Relaxed structures from a DFT study of Cl at the Σ5 (210)[001] symmetric tilt grain boundary in fcc Rh

They can include metastable forms and reference structures, such as a clean host or a free molecule. Learned potentials proposed many of the starting structures, and made any amorphous part.

A slab (ClRh150, net moment 6.2 μB), relaxed in r2SCAN with the first 25 atoms held:
151
Lattice="9.5015 -4.2492 0 0 8.4984 0 0 0 37.74" pbc="T T F"
Rh 8.548 -3.457 17.471
Rh 2.847 0.792 17.471
Rh 6.647 0.792 17.471
Rh 0.946 5.041 17.471
Rh 4.747 5.041 17.471
Rh 6.647 -1.758 18.122
Rh 0.947 2.491 18.122
Rh 4.747 2.491 18.122
Rh 8.548 2.491 18.122
Rh 2.847 6.74 18.122
Rh 0.947 0.028 19.313
Rh 4.747 0.028 19.313
Rh 8.548 0.028 19.313
Rh 2.847 4.278 19.313
Rh 6.647 4.278 19.313
Rh 6.647 -1.56 20.485
Rh 0.947 2.688 20.485
Rh 4.747 2.688 20.485
Rh 8.548 2.688 20.485
Rh 2.847 6.938 20.485
Rh 8.548 -3.306 21.118
Rh 2.847 0.943 21.118
Rh 6.647 0.943 21.118
Rh 0.946 5.192 21.118
Rh 4.747 5.192 21.118
Cl 0.946 0.478 5.048
Rh 2.852 -0.109 6.47
Rh 6.644 -0.074 6.494
Rh 8.54 4.141 6.469
Rh 0.945 4.223 6.495
Rh 4.748 4.175 6.493
Rh 0.945 1.659 7.243
Rh 6.636 -2.629 7.263
Rh 4.756 1.621 7.263
Rh 8.54 1.606 7.264
Rh 2.851 5.855 7.264
Rh 4.728 -0.944 7.994
Rh 8.536 -0.944 8.016
Rh 2.855 3.305 8.016
Rh 6.662 3.305 7.994
Rh 0.944 7.543 8.044
Rh 8.537 -3.466 8.924
Rh 2.855 0.784 8.925
Rh 6.642 0.788 8.924
Rh 0.945 5.033 8.931
Rh 4.749 5.037 8.924
Rh 0.945 2.481 9.732
Rh 6.655 -1.756 9.787
Rh 4.735 2.494 9.787
Rh 8.547 2.496 9.776
Rh 2.845 6.745 9.776
Rh 0.945 -0.072 10.595
Rh 4.747 -0.073 10.59
Rh 8.55 -0.069 10.598
Rh 2.842 4.18 10.598
Rh 6.646 4.176 10.591
Rh 8.554 -2.621 11.461
Rh 2.838 1.628 11.461
Rh 6.644 1.626 11.459
Rh 0.945 5.874 11.464
Rh 4.748 5.875 11.459
Rh 2.845 -0.932 12.319
Rh 6.644 -0.929 12.315
Rh 0.946 3.323 12.324
Rh 4.749 3.32 12.315
Rh 8.549 3.317 12.319
Rh 0.946 0.763 13.122
Rh 4.744 0.761 13.125
Rh 8.546 0.759 13.126
Rh 2.847 5.009 13.126
Rh 6.649 5.011 13.125
Rh 4.747 -1.78 14.018
Rh 8.549 -1.783 14.016
Rh 2.844 2.467 14.015
Rh 6.647 2.469 14.018
Rh 0.946 6.718 14.02
Rh 2.848 -0.082 14.872
Rh 6.648 -0.082 14.871
Rh 0.947 4.169 14.881
Rh 4.748 4.168 14.871
Rh 8.547 4.167 14.873
Rh 6.648 -2.647 15.67
Rh 0.946 1.601 15.671
Rh 4.746 1.602 15.669
Rh 8.545 1.602 15.671
Rh 2.848 5.852 15.671
Rh 4.749 -0.912 16.568
Rh 8.547 -0.913 16.568
Rh 2.849 3.337 16.567
Rh 6.646 3.337 16.568
Rh 0.947 7.587 16.567
Rh 4.747 -0.757 22.038
Rh 8.548 -0.757 22.038
Rh 2.847 3.492 22.038
Rh 6.648 3.492 22.038
Rh 0.947 7.741 22.037
Rh 6.648 -2.474 22.91
Rh 0.947 1.775 22.91
Rh 4.747 1.776 22.91
Rh 8.548 1.775 22.91
Rh 2.847 6.024 22.91
Rh 2.847 0.09 23.712
Rh 6.648 0.09 23.712
Rh 0.947 4.339 23.712
Rh 4.747 4.339 23.712
Rh 8.548 4.339 23.711
Rh 4.747 -1.618 24.595
Rh 8.547 -1.618 24.595
Rh 2.846 2.631 24.595
Rh 6.647 2.631 24.595
Rh 0.946 6.881 24.595
Rh 0.947 0.937 25.454
Rh 4.747 0.937 25.454
Rh 8.548 0.937 25.454
Rh 2.847 5.186 25.454
Rh 6.648 5.186 25.454
Rh 2.846 -0.752 26.27
Rh 6.647 -0.752 26.27
Rh 0.946 3.497 26.27
Rh 4.746 3.498 26.27
Rh 8.547 3.497 26.27
Rh 8.547 -2.447 27.141
Rh 2.846 1.802 27.141
Rh 6.647 1.802 27.141
Rh 0.946 6.051 27.141
Rh 4.747 6.052 27.141
Rh 0.945 0.113 27.977
Rh 4.746 0.113 27.977
Rh 8.547 0.113 27.977
Rh 2.846 4.362 27.977
Rh 6.646 4.362 27.977
Rh 6.646 -1.593 28.813
Rh 0.946 2.657 28.813
Rh 4.746 2.657 28.813
Rh 8.547 2.657 28.813
Rh 2.846 6.906 28.813
Rh 8.546 -3.331 29.726
Rh 2.845 0.918 29.726
Rh 6.646 0.918 29.726
Rh 0.945 5.168 29.726
Rh 4.745 5.168 29.726
Rh 4.746 -0.763 30.488
Rh 8.547 -0.763 30.488
Rh 2.846 3.486 30.488
Rh 6.646 3.486 30.488
Rh 0.946 7.735 30.488
Rh 6.647 -2.457 31.246
Rh 0.946 1.792 31.246
Rh 4.747 1.792 31.246
Rh 8.547 1.792 31.246
Rh 2.846 6.041 31.246

A slab (ClRh150, net moment 6.2 μB), relaxed in r2SCAN with the first 25 atoms held:
151
Lattice="9.5015 -4.2492 0 0 8.4984 0 0 0 37.74" pbc="T T F"
Rh 8.548 -3.457 17.471
Rh 2.847 0.792 17.471
Rh 6.647 0.792 17.471
Rh 0.946 5.041 17.471
Rh 4.747 5.041 17.471
Rh 6.647 -1.758 18.122
Rh 0.947 2.491 18.122
Rh 4.747 2.491 18.122
Rh 8.548 2.491 18.122
Rh 2.847 6.74 18.122
Rh 0.947 0.028 19.313
Rh 4.747 0.028 19.313
Rh 8.548 0.028 19.313
Rh 2.847 4.278 19.313
Rh 6.647 4.278 19.313
Rh 6.647 -1.56 20.485
Rh 0.947 2.688 20.485
Rh 4.747 2.688 20.485
Rh 8.548 2.688 20.485
Rh 2.847 6.938 20.485
Rh 8.548 -3.306 21.118
Rh 2.847 0.943 21.118
Rh 6.647 0.943 21.118
Rh 0.946 5.192 21.118
Rh 4.747 5.192 21.118
Cl 2.846 4.734 5.049
Rh 6.649 -0.076 6.494
Rh 2.845 -0.028 6.497
Rh 0.938 4.141 6.469
Rh 4.751 4.141 6.47
Rh 8.543 4.174 6.494
Rh 2.845 5.908 7.244
Rh 6.656 -2.63 7.263
Rh 0.939 1.605 7.265
Rh 4.751 1.605 7.265
Rh 8.536 1.619 7.263
Rh 4.755 -0.944 8.017
Rh 8.563 -0.946 7.994
Rh 2.844 3.293 8.044
Rh 6.628 3.303 7.994
Rh 0.934 7.554 8.017
Rh 8.543 -3.462 8.925
Rh 2.845 0.783 8.931
Rh 6.649 0.787 8.924
Rh 0.935 5.032 8.925
Rh 4.755 5.032 8.925
Rh 2.845 6.729 9.733
Rh 6.636 -1.756 9.787
Rh 0.945 2.496 9.776
Rh 4.745 2.496 9.777
Rh 8.556 2.493 9.787
Rh 0.949 -0.07 10.598
Rh 4.742 -0.07 10.598
Rh 8.546 -0.074 10.591
Rh 2.846 4.176 10.596
Rh 6.647 4.175 10.591
Rh 8.544 -2.624 11.459
Rh 2.845 1.624 11.464
Rh 6.649 1.625 11.459
Rh 0.953 5.877 11.461
Rh 4.738 5.877 11.461
Rh 2.846 -0.927 12.325
Rh 6.65 -0.93 12.315
Rh 0.947 3.317 12.319
Rh 4.745 3.316 12.319
Rh 8.544 3.319 12.315
Rh 0.945 0.759 13.126
Rh 4.747 0.759 13.126
Rh 8.55 0.761 13.125
Rh 2.846 5.012 13.123
Rh 6.644 5.01 13.125
Rh 4.745 -1.783 14.015
Rh 8.547 -1.78 14.018
Rh 2.846 2.469 14.02
Rh 6.647 2.469 14.018
Rh 0.947 6.715 14.016
Rh 2.847 -0.08 14.881
Rh 6.648 -0.082 14.871
Rh 0.946 4.167 14.873
Rh 4.749 4.167 14.873
Rh 8.548 4.167 14.871
Rh 6.646 -2.648 15.67
Rh 0.944 1.602 15.671
Rh 4.748 1.602 15.671
Rh 8.548 1.601 15.67
Rh 2.846 5.85 15.671
Rh 4.749 -0.913 16.567
Rh 8.547 -0.913 16.568
Rh 2.847 3.337 16.567
Rh 6.649 3.337 16.568
Rh 0.946 7.585 16.567
Rh 4.747 -0.757 22.038
Rh 8.548 -0.757 22.037
Rh 2.847 3.492 22.038
Rh 6.647 3.492 22.038
Rh 0.947 7.742 22.038
Rh 6.648 -2.474 22.91
Rh 0.947 1.775 22.91
Rh 4.747 1.775 22.91
Rh 8.548 1.775 22.91
Rh 2.847 6.024 22.91
Rh 2.847 0.09 23.712
Rh 6.648 0.09 23.712
Rh 0.947 4.339 23.712
Rh 4.747 4.339 23.712
Rh 8.548 4.339 23.712
Rh 4.747 -1.618 24.595
Rh 8.547 -1.618 24.595
Rh 2.846 2.631 24.595
Rh 6.647 2.631 24.595
Rh 0.946 6.881 24.595
Rh 0.947 0.937 25.454
Rh 4.747 0.937 25.454
Rh 8.548 0.937 25.454
Rh 2.847 5.186 25.454
Rh 6.648 5.186 25.454
Rh 2.846 -0.752 26.27
Rh 6.647 -0.752 26.27
Rh 0.946 3.498 26.27
Rh 4.746 3.498 26.27
Rh 8.547 3.498 26.27
Rh 8.547 -2.447 27.141
Rh 2.846 1.802 27.141
Rh 6.647 1.802 27.141
Rh 0.946 6.052 27.141
Rh 4.747 6.052 27.141
Rh 0.945 0.113 27.977
Rh 4.746 0.113 27.977
Rh 8.547 0.113 27.977
Rh 2.846 4.362 27.977
Rh 6.646 4.362 27.977
Rh 6.646 -1.592 28.813
Rh 0.946 2.657 28.813
Rh 4.746 2.657 28.813
Rh 8.547 2.657 28.814
Rh 2.846 6.906 28.814
Rh 8.546 -3.331 29.726
Rh 2.845 0.918 29.726
Rh 6.646 0.918 29.726
Rh 0.945 5.168 29.726
Rh 4.745 5.168 29.726
Rh 4.746 -0.763 30.489
Rh 8.547 -0.764 30.489
Rh 2.846 3.486 30.489
Rh 6.646 3.486 30.489
Rh 0.945 7.735 30.489
Rh 6.647 -2.457 31.247
Rh 0.946 1.792 31.247
Rh 4.747 1.792 31.247
Rh 8.547 1.792 31.247
Rh 2.846 6.042 31.247

A slab (ClRh150, net moment 7.7 μB), relaxed in r2SCAN with the first 25 atoms held:
151
Lattice="9.5015 -4.2492 0 0 8.4984 0 0 0 37.74" pbc="T T F"
Rh 8.548 -3.457 17.471
Rh 2.847 0.792 17.471
Rh 6.647 0.792 17.471
Rh 0.946 5.041 17.471
Rh 4.747 5.041 17.471
Rh 6.647 -1.758 18.122
Rh 0.947 2.491 18.122
Rh 4.747 2.491 18.122
Rh 8.548 2.491 18.122
Rh 2.847 6.74 18.122
Rh 0.947 0.028 19.313
Rh 4.747 0.028 19.313
Rh 8.548 0.028 19.313
Rh 2.847 4.278 19.313
Rh 6.647 4.278 19.313
Rh 6.647 -1.56 20.485
Rh 0.947 2.688 20.485
Rh 4.747 2.688 20.485
Rh 8.548 2.688 20.485
Rh 2.847 6.938 20.485
Rh 8.548 -3.306 21.118
Rh 2.847 0.943 21.118
Rh 6.647 0.943 21.118
Rh 0.946 5.192 21.118
Rh 4.747 5.192 21.118
Cl 0.94 2.393 4.92
Rh 2.885 -0.104 6.487
Rh 6.64 -0.069 6.494
Rh 8.505 4.146 6.486
Rh 0.944 4.19 6.458
Rh 4.751 4.181 6.493
Rh 0.944 1.606 7.183
Rh 6.643 -2.629 7.261
Rh 4.747 1.62 7.261
Rh 8.548 1.614 7.258
Rh 2.843 5.864 7.257
Rh 4.746 -0.956 8.019
Rh 8.536 -0.932 8.035
Rh 2.853 3.317 8.034
Rh 6.644 3.294 8.02
Rh 0.944 7.554 7.998
Rh 8.55 -3.465 8.913
Rh 2.841 0.784 8.913
Rh 6.646 0.787 8.928
Rh 0.945 5.038 8.91
Rh 4.744 5.036 8.928
Rh 0.944 2.481 9.74
Rh 6.652 -1.755 9.775
Rh 4.739 2.495 9.774
Rh 8.554 2.494 9.775
Rh 2.837 6.743 9.774
Rh 0.945 -0.069 10.591
Rh 4.747 -0.071 10.595
Rh 8.558 -0.065 10.6
Rh 2.834 4.184 10.6
Rh 6.645 4.179 10.595
Rh 8.553 -2.624 11.454
Rh 2.839 1.625 11.454
Rh 6.648 1.628 11.458
Rh 0.945 5.886 11.483
Rh 4.744 5.877 11.458
Rh 2.848 -0.929 12.316
Rh 6.647 -0.93 12.312
Rh 0.946 3.32 12.32
Rh 4.747 3.319 12.312
Rh 8.545 3.32 12.316
Rh 0.946 0.763 13.125
Rh 4.747 0.764 13.125
Rh 8.545 0.761 13.128
Rh 2.848 5.01 13.128
Rh 6.646 5.013 13.125
Rh 4.747 -1.779 14.018
Rh 8.545 -1.78 14.015
Rh 2.848 2.469 14.014
Rh 6.647 2.47 14.018
Rh 0.946 6.72 14.021
Rh 2.849 -0.08 14.873
Rh 6.647 -0.081 14.871
Rh 0.947 4.168 14.873
Rh 4.748 4.168 14.871
Rh 8.546 4.169 14.873
Rh 6.646 -2.647 15.67
Rh 0.946 1.602 15.67
Rh 4.748 1.603 15.67
Rh 8.545 1.603 15.672
Rh 2.848 5.852 15.672
Rh 4.748 -0.911 16.568
Rh 8.547 -0.912 16.567
Rh 2.848 3.338 16.567
Rh 6.647 3.338 16.569
Rh 0.947 7.586 16.563
Rh 4.747 -0.757 22.038
Rh 8.548 -0.757 22.038
Rh 2.847 3.492 22.038
Rh 6.648 3.492 22.038
Rh 0.947 7.742 22.038
Rh 6.648 -2.474 22.91
Rh 0.947 1.775 22.91
Rh 4.747 1.776 22.91
Rh 8.548 1.775 22.911
Rh 2.847 6.025 22.91
Rh 2.847 0.09 23.712
Rh 6.648 0.09 23.712
Rh 0.947 4.339 23.712
Rh 4.748 4.339 23.712
Rh 8.548 4.339 23.712
Rh 4.747 -1.618 24.595
Rh 8.547 -1.618 24.595
Rh 2.846 2.631 24.595
Rh 6.647 2.631 24.595
Rh 0.946 6.881 24.595
Rh 0.947 0.937 25.454
Rh 4.747 0.937 25.454
Rh 8.548 0.937 25.454
Rh 2.847 5.186 25.454
Rh 6.648 5.186 25.454
Rh 2.846 -0.752 26.271
Rh 6.647 -0.752 26.271
Rh 0.946 3.497 26.271
Rh 4.746 3.498 26.271
Rh 8.547 3.497 26.271
Rh 8.547 -2.447 27.142
Rh 2.846 1.802 27.142
Rh 6.647 1.802 27.142
Rh 0.946 6.051 27.142
Rh 4.747 6.051 27.142
Rh 0.946 0.113 27.978
Rh 4.746 0.113 27.978
Rh 8.547 0.113 27.977
Rh 2.846 4.362 27.977
Rh 6.646 4.362 27.978
Rh 6.647 -1.592 28.814
Rh 0.946 2.657 28.814
Rh 4.746 2.657 28.814
Rh 8.547 2.657 28.814
Rh 2.846 6.906 28.814
Rh 8.546 -3.331 29.727
Rh 2.845 0.918 29.727
Rh 6.646 0.918 29.727
Rh 0.945 5.168 29.727
Rh 4.745 5.168 29.727
Rh 4.746 -0.763 30.489
Rh 8.547 -0.763 30.489
Rh 2.846 3.486 30.489
Rh 6.647 3.486 30.489
Rh 0.946 7.735 30.489
Rh 6.647 -2.457 31.247
Rh 0.946 1.792 31.248
Rh 4.747 1.792 31.247
Rh 8.547 1.792 31.247
Rh 2.846 6.042 31.248

A slab (ClRh149, net moment 7.8 μB), relaxed in r2SCAN with the first 25 atoms held:
150
Lattice="9.5015 -4.2492 0 0 8.4984 0 0 0 37.74" pbc="T T F"
Rh 8.548 -3.457 17.471
Rh 2.847 0.792 17.471
Rh 6.647 0.792 17.471
Rh 0.946 5.041 17.471
Rh 4.747 5.041 17.471
Rh 6.647 -1.758 18.122
Rh 0.947 2.491 18.122
Rh 4.747 2.491 18.122
Rh 8.548 2.491 18.122
Rh 2.847 6.74 18.122
Rh 0.947 0.028 19.313
Rh 4.747 0.028 19.313
Rh 8.548 0.028 19.313
Rh 2.847 4.278 19.313
Rh 6.647 4.278 19.313
Rh 6.647 -1.56 20.485
Rh 0.947 2.688 20.485
Rh 4.747 2.688 20.485
Rh 8.548 2.688 20.485
Rh 2.847 6.938 20.485
Rh 8.548 -3.306 21.118
Rh 2.847 0.943 21.118
Rh 6.647 0.943 21.118
Rh 0.946 5.192 21.118
Rh 4.747 5.192 21.118
Cl 0.949 2.388 4.922
Rh 2.886 -0.106 6.489
Rh 6.64 -0.07 6.496
Rh 8.505 4.144 6.488
Rh 0.944 4.188 6.458
Rh 4.751 4.178 6.495
Rh 0.944 1.604 7.185
Rh 6.644 -2.631 7.263
Rh 4.748 1.618 7.263
Rh 8.548 1.612 7.259
Rh 2.844 5.862 7.258
Rh 4.746 -0.958 8.021
Rh 8.537 -0.934 8.036
Rh 2.853 3.315 8.036
Rh 6.644 3.292 8.022
Rh 0.944 7.552 8
Rh 8.55 -3.467 8.915
Rh 2.841 0.782 8.915
Rh 6.647 0.785 8.93
Rh 0.945 5.036 8.911
Rh 4.745 5.034 8.93
Rh 0.945 2.479 9.742
Rh 6.653 -1.756 9.776
Rh 4.739 2.493 9.776
Rh 8.554 2.492 9.776
Rh 2.837 6.741 9.776
Rh 0.945 -0.071 10.592
Rh 4.747 -0.072 10.596
Rh 8.558 -0.067 10.601
Rh 2.834 4.182 10.601
Rh 6.646 4.177 10.596
Rh 8.553 -2.625 11.455
Rh 2.84 1.624 11.455
Rh 6.648 1.627 11.459
Rh 0.945 5.884 11.484
Rh 4.744 5.876 11.459
Rh 2.848 -0.93 12.317
Rh 6.647 -0.931 12.313
Rh 0.946 3.319 12.321
Rh 4.747 3.318 12.313
Rh 8.545 3.319 12.317
Rh 0.946 0.762 13.126
Rh 4.747 0.762 13.126
Rh 8.545 0.759 13.129
Rh 2.848 5.009 13.129
Rh 6.646 5.012 13.126
Rh 4.747 -1.78 14.018
Rh 8.545 -1.781 14.015
Rh 2.848 2.468 14.015
Rh 6.647 2.469 14.018
Rh 0.946 6.719 14.021
Rh 2.849 -0.081 14.873
Rh 6.647 -0.082 14.872
Rh 0.947 4.167 14.874
Rh 4.748 4.167 14.872
Rh 8.546 4.168 14.873
Rh 6.646 -2.647 15.671
Rh 0.946 1.602 15.671
Rh 4.747 1.602 15.67
Rh 8.545 1.602 15.673
Rh 2.848 5.852 15.672
Rh 4.748 -0.911 16.569
Rh 8.547 -0.912 16.567
Rh 2.848 3.337 16.567
Rh 6.647 3.338 16.569
Rh 0.947 7.585 16.563
Rh 4.747 -0.756 22.036
Rh 8.549 -0.756 22.037
Rh 2.846 3.493 22.037
Rh 6.648 3.493 22.036
Rh 0.947 7.74 22.038
Rh 6.648 -2.473 22.909
Rh 0.947 1.774 22.905
Rh 4.747 1.776 22.909
Rh 8.548 1.774 22.908
Rh 2.847 6.024 22.908
Rh 2.847 0.09 23.711
Rh 6.648 0.089 23.711
Rh 0.947 4.333 23.727
Rh 4.747 4.338 23.711
Rh 8.548 4.34 23.711
Rh 4.746 -1.618 24.59
Rh 8.543 -1.62 24.598
Rh 2.851 2.63 24.598
Rh 6.649 2.631 24.59
Rh 0.946 6.882 24.592
Rh 4.744 0.939 25.448
Rh 6.651 5.188 25.448
Rh 0.947 0.94 25.452
Rh 8.543 0.933 25.456
Rh 2.851 5.182 25.456
Rh 2.843 -0.751 26.267
Rh 6.639 -0.749 26.278
Rh 0.946 3.497 26.264
Rh 4.754 3.501 26.278
Rh 8.55 3.498 26.267
Rh 2.839 1.803 27.15
Rh 6.648 1.804 27.131
Rh 0.946 6.051 27.132
Rh 4.745 6.053 27.131
Rh 8.554 -2.446 27.15
Rh 0.946 0.123 27.982
Rh 4.742 0.112 27.969
Rh 8.551 0.103 27.975
Rh 2.841 4.353 27.976
Rh 6.65 4.361 27.968
Rh 6.634 -1.605 28.808
Rh 4.758 2.644 28.807
Rh 8.549 2.658 28.806
Rh 2.844 6.907 28.805
Rh 0.946 2.65 28.861
Rh 8.584 -3.314 29.724
Rh 2.808 0.935 29.724
Rh 6.642 0.917 29.709
Rh 0.944 5.145 29.723
Rh 4.749 5.166 29.709
Rh 0.946 7.698 30.44
Rh 4.736 -0.76 30.485
Rh 8.514 -0.76 30.458
Rh 2.879 3.49 30.459
Rh 6.657 3.489 30.485
Rh 6.65 -2.471 31.221
Rh 4.743 1.778 31.221
Rh 8.537 1.793 31.234
Rh 2.857 6.041 31.234

A slab (ClRh149, net moment 6.4 μB), relaxed in r2SCAN with the first 25 atoms held:
150
Lattice="9.5015 -4.2492 0 0 8.4984 0 0 0 37.74" pbc="T T F"
Rh 8.548 -3.457 17.471
Rh 2.847 0.792 17.471
Rh 6.647 0.792 17.471
Rh 0.946 5.041 17.471
Rh 4.747 5.041 17.471
Rh 6.647 -1.758 18.122
Rh 0.947 2.491 18.122
Rh 4.747 2.491 18.122
Rh 8.548 2.491 18.122
Rh 2.847 6.74 18.122
Rh 0.947 0.028 19.313
Rh 4.747 0.028 19.313
Rh 8.548 0.028 19.313
Rh 2.847 4.278 19.313
Rh 6.647 4.278 19.313
Rh 6.647 -1.56 20.485
Rh 0.947 2.688 20.485
Rh 4.747 2.688 20.485
Rh 8.548 2.688 20.485
Rh 2.847 6.938 20.485
Rh 8.548 -3.306 21.118
Rh 2.847 0.943 21.118
Rh 6.647 0.943 21.118
Rh 0.946 5.192 21.118
Rh 4.747 5.192 21.118
Rh 2.845 -0.076 6.494
Rh 6.646 -0.076 6.494
Rh 0.945 4.174 6.494
Rh 4.746 4.174 6.494
Rh 8.546 4.174 6.494
Rh 6.646 -2.635 7.256
Rh 0.945 1.614 7.256
Rh 4.746 1.614 7.256
Rh 8.546 1.614 7.256
Rh 2.845 5.863 7.256
Rh 4.745 -0.954 8.012
Rh 8.545 -0.954 8.012
Rh 2.845 3.295 8.012
Rh 6.645 3.295 8.012
Rh 0.944 7.544 8.012
Rh 8.546 -3.464 8.923
Rh 2.845 0.785 8.923
Rh 6.646 0.785 8.923
Rh 0.945 5.034 8.923
Rh 4.745 5.034 8.923
Rh 6.646 -1.754 9.776
Rh 0.945 2.495 9.776
Rh 4.745 2.495 9.776
Rh 8.546 2.495 9.775
Rh 2.845 6.744 9.776
Rh 0.945 -0.071 10.595
Rh 4.746 -0.071 10.595
Rh 8.547 -0.071 10.595
Rh 2.846 4.178 10.595
Rh 6.646 4.178 10.595
Rh 8.546 -2.624 11.459
Rh 2.846 1.626 11.459
Rh 6.646 1.626 11.459
Rh 0.945 5.875 11.459
Rh 4.746 5.875 11.459
Rh 2.846 -0.931 12.316
Rh 6.647 -0.931 12.316
Rh 0.946 3.318 12.317
Rh 4.747 3.318 12.316
Rh 8.547 3.318 12.316
Rh 0.946 0.76 13.127
Rh 4.746 0.76 13.127
Rh 8.547 0.76 13.127
Rh 2.846 5.01 13.127
Rh 6.647 5.01 13.127
Rh 4.747 -1.781 14.017
Rh 8.547 -1.781 14.018
Rh 2.846 2.468 14.018
Rh 6.647 2.468 14.018
Rh 0.946 6.717 14.018
Rh 2.847 -0.083 14.871
Rh 6.648 -0.083 14.872
Rh 0.947 4.167 14.872
Rh 4.748 4.167 14.872
Rh 8.548 4.167 14.872
Rh 6.647 -2.648 15.671
Rh 0.946 1.601 15.67
Rh 4.746 1.601 15.67
Rh 8.547 1.601 15.67
Rh 2.846 5.85 15.67
Rh 4.747 -0.913 16.567
Rh 8.548 -0.912 16.567
Rh 2.847 3.337 16.567
Rh 6.648 3.337 16.567
Rh 0.947 7.586 16.566
Rh 4.747 -0.755 22.036
Rh 8.548 -0.756 22.036
Rh 2.847 3.494 22.037
Rh 6.648 3.494 22.035
Rh 0.947 7.742 22.033
Rh 6.646 -2.472 22.909
Rh 0.946 1.775 22.903
Rh 4.748 1.777 22.91
Rh 8.549 1.775 22.909
Rh 2.846 6.024 22.909
Rh 2.847 0.092 23.709
Rh 6.648 0.089 23.712
Rh 0.947 4.336 23.731
Rh 4.747 4.338 23.712
Rh 8.548 4.341 23.708
Rh 4.749 -1.616 24.592
Rh 8.541 -1.618 24.596
Rh 2.852 2.631 24.596
Rh 6.645 2.633 24.592
Rh 0.946 6.884 24.593
Rh 0.947 0.942 25.446
Rh 4.749 0.94 25.451
Rh 8.54 0.936 25.452
Rh 2.854 5.186 25.451
Rh 6.645 5.189 25.451
Rh 6.638 -0.75 26.288
Rh 2.849 -0.746 26.261
Rh 0.946 3.5 26.255
Rh 4.755 3.499 26.288
Rh 8.544 3.503 26.261
Rh 8.549 -2.443 27.146
Rh 2.844 1.806 27.146
Rh 6.651 1.804 27.137
Rh 0.945 6.054 27.12
Rh 4.742 6.053 27.136
Rh 0.945 0.124 27.968
Rh 4.751 0.114 27.978
Rh 8.546 0.102 27.984
Rh 2.846 4.352 27.984
Rh 6.641 4.363 27.977
Rh 6.664 -1.597 28.837
Rh 0.946 2.654 28.809
Rh 4.729 2.652 28.837
Rh 8.543 2.658 28.799
Rh 2.85 6.907 28.798
Rh 8.577 -3.324 29.711
Rh 2.814 0.926 29.711
Rh 6.65 0.912 29.724
Rh 0.944 5.193 29.657
Rh 4.742 5.161 29.724
Rh 0.946 7.723 30.428
Rh 4.744 -0.768 30.485
Rh 8.595 -0.773 30.524
Rh 2.797 3.477 30.525
Rh 6.649 3.48 30.485
Rh 6.654 -2.492 31.23
Rh 4.739 1.757 31.23
Rh 8.548 1.826 31.233
Rh 2.846 6.075 31.233
Cl 0.945 3.117 32.077
